Relaxed point defects in BaSiAs2 (C2/m)

Each is one defect in a periodic cell, named by the atoms that it adds and removes. Nearby atoms may have rearranged, and its site needn't be the most stable one. Unless it was free, the lattice is the bulk crystal's, which may come from another functional.

One As vacancy (As23Ba12Si12, charge +3), relaxed in r2SCAN:
47
Lattice="0 11.2416 0 6.5085 0 -10.3289 -5.1821 5.6208 -10.3283" pbc="T T T"
Si 0.579 11.236 -19.282
As -0.239 13.083 -18.033
Ba 1.994 8.997 -15.569
Ba 2.029 13.479 -15.436
As 3.478 5.646 -14.636
As -0.36 11.231 -14.629
Si -2.673 11.225 -14.108
Si 1.376 5.624 -13.714
As 0.209 15.037 -13.083
As 0.333 7.482 -13
As 4.142 9.403 -12.909
As -3.438 13.081 -12.856
As 4.298 1.838 -12.846
Si -0.723 5.641 -11.817
Si 3.367 11.25 -11.652
As -3.005 5.645 -11.29
As 4.941 5.622 -11.182
As 1.046 11.27 -11.188
Ba 6.424 8.857 -10.413
Ba -1.305 8.964 -10.429
Ba 6.496 2.395 -10.313
Ba 2.609 3.235 -10.287
Ba -1.254 13.55 -10.29
Ba 2.646 7.99 -10.217
As 0.19 5.594 -9.644
As -3.621 11.239 -9.457
As 4.155 11.24 -9.413
Si -2.099 5.631 -9.113
Si 1.829 11.228 -8.949
As -2.943 3.776 -7.781
As 4.831 3.769 -7.758
As 0.864 9.38 -7.788
As -2.72 7.524 -7.723
As 1.006 13.079 -7.709
Si -3.292 5.66 -6.61
Si 4.006 5.62 -6.524
Si 0.114 11.231 -6.53
As 1.682 5.609 -6.009
As -2.188 11.253 -5.984
Ba 3.126 8.767 -5.293
Ba 3.176 2.437 -5.196
Ba -0.631 3.198 -5.13
Ba -0.562 8.031 -4.982
As 0.945 11.212 -4.304
Si -1.377 11.23 -3.75
As 1.571 3.774 -2.607
Si 0.757 5.628 -1.363

One As vacancy (As23Ba12Si12, charge +1), relaxed in r2SCAN:
47
Lattice="0 11.2416 0 6.5085 0 -10.3289 -5.1821 5.6208 -10.3283" pbc="T T T"
Si 0.441 11.341 -19.071
As -0.237 13.376 -18.049
Si 2.698 5.642 -16.852
As 0.38 5.751 -16.348
Ba -1.925 7.987 -15.4
Ba 2.051 8.863 -15.382
Ba 2.019 13.631 -15.445
As -0.272 11.148 -14.787
As 3.523 5.601 -14.628
Si -2.613 11.17 -14.2
Si 1.2 5.635 -14.121
As 0.238 15.025 -12.964
As 4.331 1.84 -12.902
As 0.377 7.463 -12.858
As 4.244 9.393 -12.919
As -3.499 12.951 -12.88
Si -0.56 5.621 -11.693
Si 3.375 11.261 -11.716
As -2.866 5.634 -11.169
As 1.048 11.231 -11.212
As 4.852 5.517 -11
Ba 2.491 3.243 -10.502
Ba -5.159 7.983 -10.304
Ba 2.607 8.004 -10.292
Ba -1.339 8.872 -10.347
Ba -1.291 13.579 -10.226
As 0.268 5.593 -9.475
As 4.181 11.329 -9.49
As -3.74 11.184 -9.366
Si 1.867 11.237 -8.985
Si -2.049 5.62 -8.947
As -2.996 3.793 -7.766
As 0.919 9.403 -7.802
As 1.09 1.837 -7.733
As -2.886 7.471 -7.704
Si 4.175 5.73 -6.725
Si 0.117 11.245 -6.551
As 1.834 5.561 -6.136
As -2.202 11.256 -6.015
Ba -0.659 3.248 -5.258
Ba -0.58 7.942 -5.198
Ba 3.225 8.867 -5.18
As 0.941 11.205 -4.334
Si -1.362 11.228 -3.801
As 1.534 3.778 -2.626
Si 0.673 5.563 -1.292
Ba 0.005 8.882 -0.074

One As vacancy (As23Ba12Si12, charge -1), relaxed in r2SCAN:
47
Lattice="0 11.2416 0 6.5085 0 -10.3289 -5.1821 5.6208 -10.3283" pbc="T T T"
Ba 1.326 14.35 -20.591
Si 0.79 11.012 -18.898
As -0.241 13.089 -18.053
Si 2.703 5.672 -16.871
As 0.375 5.746 -16.376
Ba 1.949 8.963 -15.49
Ba 1.938 13.59 -15.519
As -0.525 11.118 -15.001
As 3.51 5.634 -14.643
Si 1.199 5.666 -14.153
As 0.316 3.816 -12.958
As 4.293 1.852 -12.873
As 0.39 7.487 -12.888
As 4.208 9.415 -12.902
As -3.517 13.052 -12.904
Si -0.547 5.654 -11.705
Si 3.376 11.27 -11.68
Si -4.341 11.222 -11.599
As -2.856 5.64 -11.157
As 1.062 11.259 -11.199
As 5.076 5.493 -10.859
Ba -1.291 8.913 -10.388
Ba -1.237 13.646 -10.372
Ba 2.631 3.319 -10.331
Ba -5.132 8.028 -10.261
Ba 2.689 7.944 -10.217
As 0.289 5.627 -9.487
As -3.395 11.311 -9.456
As 4.185 11.307 -9.455
Si 1.859 11.255 -8.968
Si -2.026 5.647 -8.944
As -2.963 3.814 -7.758
As 0.919 9.423 -7.781
As 1.027 1.861 -7.74
As -2.872 7.504 -7.718
Si 3.759 5.416 -6.969
Si 0.111 11.268 -6.532
As 1.441 5.666 -6.054
As -2.2 11.28 -5.985
Ba 3.235 8.726 -5.278
Ba 3.242 2.425 -5.184
Ba -0.691 3.27 -5.158
Ba -0.647 8.001 -5.095
As 0.954 11.234 -4.325
Si 2.39 5.588 -3.911
Si -1.355 11.249 -3.77
As 1.566 3.768 -2.605

One Ba vacancy (As24Ba11Si12, charge -2), relaxed in r2SCAN:
47
Lattice="0 11.2416 0 6.5085 0 -10.3289 -5.1821 5.6208 -10.3283" pbc="T T T"
Si 0.603 11.283 -19.32
As -0.236 9.451 -18.089
As -0.275 13.126 -18.076
Si 2.783 5.621 -16.841
As 0.447 5.649 -16.319
Ba 1.969 8.83 -15.557
Ba -1.901 8.034 -15.469
Ba 1.961 13.6 -15.498
As -0.367 11.235 -14.661
As 3.573 5.592 -14.613
Si 1.256 5.593 -14.096
Si -2.693 11.248 -14.136
As 4.14 9.398 -12.959
As 0.389 3.739 -12.92
As 0.382 7.429 -12.875
As -3.426 13.114 -12.871
As 4.208 13.052 -12.946
Si -0.468 5.568 -11.659
Si 3.248 11.236 -11.74
As 4.934 5.821 -11.187
As 0.922 11.143 -11.212
As -2.758 5.618 -11.123
Ba -1.732 8.792 -10.417
Ba 2.968 3.181 -10.321
Ba 2.543 8.017 -10.295
Ba -1.175 13.628 -10.303
As 0.408 5.475 -9.465
As 4.074 11.215 -9.524
As -3.605 11.42 -9.504
Si 1.779 11.167 -9.013
Si -1.912 5.577 -8.914
As 0.774 9.352 -7.824
As -2.972 15.007 -7.774
As 1.058 13.031 -7.726
As -2.659 7.406 -7.608
Si 4.028 5.646 -6.563
Si 0.064 11.214 -6.567
As 1.698 5.628 -6.041
As -2.247 11.232 -6.037
Ba -0.687 3.211 -5.23
Ba 3.236 8.887 -5.226
Ba -0.561 7.986 -5.018
As 0.887 11.245 -4.348
Si -1.446 11.234 -3.814
As 1.449 3.831 -2.675
Si 0.729 5.669 -1.375
Ba -0.024 9.007 -0.054

One Si vacancy (As24Ba12Si11, charge -4), loosely relaxed in r2SCAN:
47
Lattice="0 11.2416 0 6.5085 0 -10.3289 -5.1821 5.6208 -10.3283" pbc="T T T"
Si 0.572 11.23 -19.255
As -0.304 13.079 -18.023
As 0.13 5.6 -16.256
Ba 1.974 8.535 -15.732
Ba 2.029 13.908 -15.666
Ba -1.961 14.524 -15.426
Ba -1.92 7.927 -15.343
As -0.368 11.209 -14.636
As 3.544 5.597 -14.437
Si 1.224 5.599 -14.208
Si -2.691 11.22 -14.114
As 4.175 9.395 -12.968
As 4.367 1.842 -12.885
As 0.419 7.457 -12.874
As -3.552 13.059 -12.87
As 0.283 15.004 -12.922
Si -0.52 5.625 -11.692
Si 3.415 11.255 -11.719
As -2.846 5.632 -11.136
As 4.883 5.649 -11.131
As 1.114 11.272 -11.145
Ba 2.589 3.277 -10.47
Ba 2.625 7.995 -10.352
Ba -1.263 8.862 -10.43
Ba -1.221 13.651 -10.311
Ba -5.111 14.492 -10.208
Ba -5.035 7.958 -10.118
As 0.29 5.617 -9.488
As -3.63 11.222 -9.501
As 4.252 11.236 -9.505
Si 1.947 11.244 -8.927
Si -2.125 5.637 -8.811
As -2.837 14.878 -7.905
As 4.749 3.779 -7.769
As -2.655 7.667 -7.847
As 0.964 9.408 -7.796
As 1.103 1.84 -7.707
Si 0.103 11.246 -6.554
Si 3.97 5.621 -6.508
As 1.658 5.632 -5.996
As -2.22 11.266 -6.021
Ba -0.806 3.338 -5.309
Ba -0.737 7.903 -5.176
As 0.909 11.189 -4.33
Si -1.394 11.229 -3.813
As 1.46 3.783 -2.631
Si 0.672 5.62 -1.364

One interstitial Si atom (As24Ba12Si13, charge +4), relaxed in r2SCAN:
49
Lattice="0 11.2416 0 6.5085 0 -10.3289 -5.1821 5.6208 -10.3283" pbc="T T T"
Si 0.58 11.19 -19.301
As -0.122 12.992 -17.892
Si 2.811 5.657 -16.852
As 0.484 5.711 -16.398
Ba 1.925 9.029 -16.25
Ba -1.881 7.92 -15.383
Ba 2.062 13.718 -15.382
As 3.63 5.633 -14.625
As -0.198 11.2 -14.516
Si 1.347 5.765 -14.223
Si -2.592 11.186 -13.936
As 3.588 9.486 -13.13
As 0.209 4.043 -13.035
Si 1.154 9.802 -13.017
As 4.394 1.865 -12.868
As 0.484 7.538 -12.838
As -3.397 13.065 -12.797
Si 3.423 11.369 -11.67
Si -0.572 5.615 -11.523
As -2.849 5.599 -11.16
As 4.994 5.681 -11.206
As 1.003 11.345 -11.199
Ba 2.554 3.379 -10.592
Ba -5.134 7.934 -10.274
Ba -1.316 8.852 -10.282
Ba -1.289 13.573 -10.181
Ba -5.116 14.426 -10.232
Ba 2.713 7.812 -10.072
As 4.215 11.106 -9.503
As 0.324 5.559 -9.38
As -3.605 11.16 -9.415
Si -1.998 5.564 -8.943
Si 1.93 11.05 -8.885
As 4.591 3.73 -7.958
As 0.877 9.285 -7.769
As 1.168 12.955 -7.791
As -2.946 3.77 -7.746
As -2.652 7.426 -7.712
Si 4.086 5.512 -6.56
Si 0.023 11.201 -6.623
As -2.306 11.406 -6.23
As 1.874 5.66 -5.847
Ba -0.587 3.293 -5.282
Ba 3.188 8.942 -5.229
Ba -0.605 7.958 -5.007
As 0.713 11.179 -4.345
Si -1.616 11.316 -3.999
As 1.605 3.716 -2.563
Si 0.808 5.59 -1.329
